Relaxed structures from a DFT study of Sn on Ga's site next to a vacancy of Ga in Ga2O3 (C2/m)

They can include metastable forms and reference structures, such as a clean host or a free molecule. Learned potentials proposed many of the starting structures, and made any amorphous part.

A periodic cell (Ga66O102Sn, charge -2), relaxed in r2SCAN:
169
Lattice="-3.3555 -4.5596 -11.2827 -1.3864 -12.1589 5.6413 -10.8701 6.0794 -5.6413" pbc="T T T"
Ga -13.557 1.511 -15.264
O -13.086 -4.546 -13.524
O -13.089 -1.505 -13.507
O -13.087 1.509 -13.487
Ga -10.175 -3.008 -12.954
Ga -10.177 0.064 -12.936
O -9.2 -4.522 -12.642
O -9.207 -1.477 -12.649
Ga -13.434 -6.084 -12.397
Ga -13.439 -3.024 -12.369
Ga -13.418 0.003 -12.321
O -11.575 -6.075 -11.739
O -11.549 -3.019 -11.681
O -5.368 -4.498 -11.62
O -11.518 0.001 -11.64
O -13.624 -7.608 -10.979
O -7.379 -6.075 -11.028
O -13.622 -4.547 -10.981
O -7.459 -3.033 -10.902
O -13.581 -1.512 -10.933
Ga -11.772 -7.633 -10.336
Ga -11.764 -4.522 -10.347
Ga -11.699 -10.621 -10.209
Ga -5.676 -6.073 -10.211
Ga -5.565 -3.045 -10.235
Ga -11.682 -1.529 -10.225
Ga -11.675 1.527 -10.247
O -9.779 -10.569 -9.883
O -9.901 -7.579 -9.854
O -3.702 -6.072 -9.911
O -9.898 -4.587 -9.861
O -9.771 -1.595 -9.894
O -9.762 1.477 -9.915
Ga -8.782 -9.001 -9.59
Ga -8.782 -3.166 -9.597
Ga -8.792 -0.064 -9.629
O -12.047 -6.075 -9.199
O -12.045 -12.141 -9.064
O -12.12 -9.11 -9.083
O -5.898 -7.618 -9.068
O -5.907 -4.541 -9.053
O -12.116 -3.042 -9.093
O -5.882 -1.509 -9.077
O -12.028 -0.009 -9.079
O -12.005 3.037 -9.1
Sn -10.178 -6.079 -8.461
O -8.31 -0.018 -7.859
O -8.328 -12.15 -7.844
O -8.239 -9.117 -7.83
O -8.235 -3.049 -7.84
O -8.308 -6.084 -7.724
Ga -5.462 -10.647 -7.318
Ga -11.574 -8.993 -7.326
Ga -5.452 -7.6 -7.303
Ga -5.439 -4.555 -7.293
Ga -11.573 -3.158 -7.333
Ga -5.412 -1.511 -7.301
Ga -11.558 -0.055 -7.304
Ga -11.571 3.005 -7.32
O -10.458 -7.572 -7.061
O -10.454 -4.58 -7.069
O -4.469 -12.171 -7.049
O -10.584 -10.564 -7.029
O -4.47 -9.126 -7.023
O -4.463 -6.084 -6.995
O -4.446 -3.043 -7.014
O -10.576 -1.59 -7.04
O -10.564 1.479 -7.035
O -10.582 4.53 -7.007
Ga -8.68 -13.685 -6.676
Ga -8.673 -10.63 -6.698
Ga -2.533 -3.035 -6.688
Ga -8.656 -1.538 -6.715
Ga -8.66 1.503 -6.696
Ga -8.591 -7.637 -6.577
Ga -8.584 -4.526 -6.587
O -6.783 -13.667 -6.009
O -6.774 -10.647 -5.99
O -12.896 -9.126 -6.021
O -6.76 -1.507 -6
O -6.772 1.521 -6.005
O -6.733 -7.612 -5.942
O -12.977 -6.084 -5.895
O -6.732 -4.551 -5.944
O -8.838 -12.16 -5.283
O -2.702 -4.571 -5.273
O -8.8 -3.023 -5.258
O -2.731 -1.581 -5.303
O -8.825 -0.007 -5.298
O -8.841 3.038 -5.277
O -8.807 -9.14 -5.242
O -8.78 -6.084 -5.184
Ga -6.937 -12.162 -4.602
Ga -6.917 -9.134 -4.554
Ga -13.076 -7.554 -4.638
Ga -6.916 -3.016 -4.556
Ga -6.932 0.008 -4.598
Ga -6.953 3.056 -4.586
Ga -6.922 -6.075 -4.526
O -5.039 -15.195 -4.268
O -5.022 -12.155 -4.287
O -5.015 -9.113 -4.259
O -11.155 -7.637 -4.281
O -11.16 -4.567 -4.289
O -5.027 -3.031 -4.258
O -11.154 -1.523 -4.293
O -5.032 0.03 -4.274
O -11.162 1.517 -4.282
O -5.016 -6.068 -4.233
Ga -4.047 -13.683 -3.989
Ga -4.033 -10.638 -3.979
Ga -10.18 -9.151 -3.969
Ga -4.023 -7.592 -3.963
Ga -10.204 -6.1 -4.006
Ga -4.024 -4.539 -3.953
Ga -10.185 -3.053 -4.005
Ga -4.034 -1.497 -4.002
Ga -10.173 0.002 -4.013
Ga -10.212 3.06 -4.001
O -7.267 -10.653 -3.416
O -7.269 -7.613 -3.4
O -7.276 -4.54 -3.403
O -7.267 -1.496 -3.423
O -7.299 1.534 -3.441
O -3.552 -1.508 -2.257
O -3.578 -13.697 -2.229
O -3.587 -10.62 -2.214
O -9.701 -9.134 -2.199
O -3.593 -7.585 -2.187
O -9.733 -6.103 -2.218
O -3.59 -4.536 -2.178
O -9.723 -3.059 -2.237
O -3.609 1.523 -2.182
Ga -6.787 -10.659 -1.639
Ga -6.827 -7.602 -1.627
Ga -6.815 -4.547 -1.636
Ga -6.796 -1.499 -1.635
O -5.783 -12.167 -1.371
O -5.837 -9.117 -1.358
O -11.973 -4.569 -1.382
O -5.84 -3.033 -1.351
O -5.845 -6.076 -1.348
Ga -3.809 -12.166 -1.071
Ga -10.084 -4.583 -1.084
Ga -3.923 -9.121 -1.03
Ga -10.068 -7.607 -1.042
Ga -3.93 -6.056 -1.028
Ga -3.919 -2.974 -1.001
Ga -3.924 -0.046 -1.002
O -2.026 -9.123 -0.38
O -2.031 -6.097 -0.366
O -8.199 -4.576 -0.382
O -2.001 -3.106 -0.366
O -8.175 -7.593 -0.342
O -4.128 -10.573 0.366
O -4.099 -7.581 0.367
O -10.24 -6.092 0.36
O -4.103 -4.556 0.381
Ga -2.211 -10.705 1.002
Ga -2.2 -7.622 1.029
Ga -2.206 -4.558 1.031
O -6.435 -9.078 1.394
Ga -5.428 -10.604 1.68
Ga -5.442 -7.544 1.663
O -2.539 -9.143 2.179
O -2.537 -6.093 2.188
O -2.577 -12.171 2.258
Ga -2.095 -12.182 4.003
Ga -2.106 -9.14 3.954
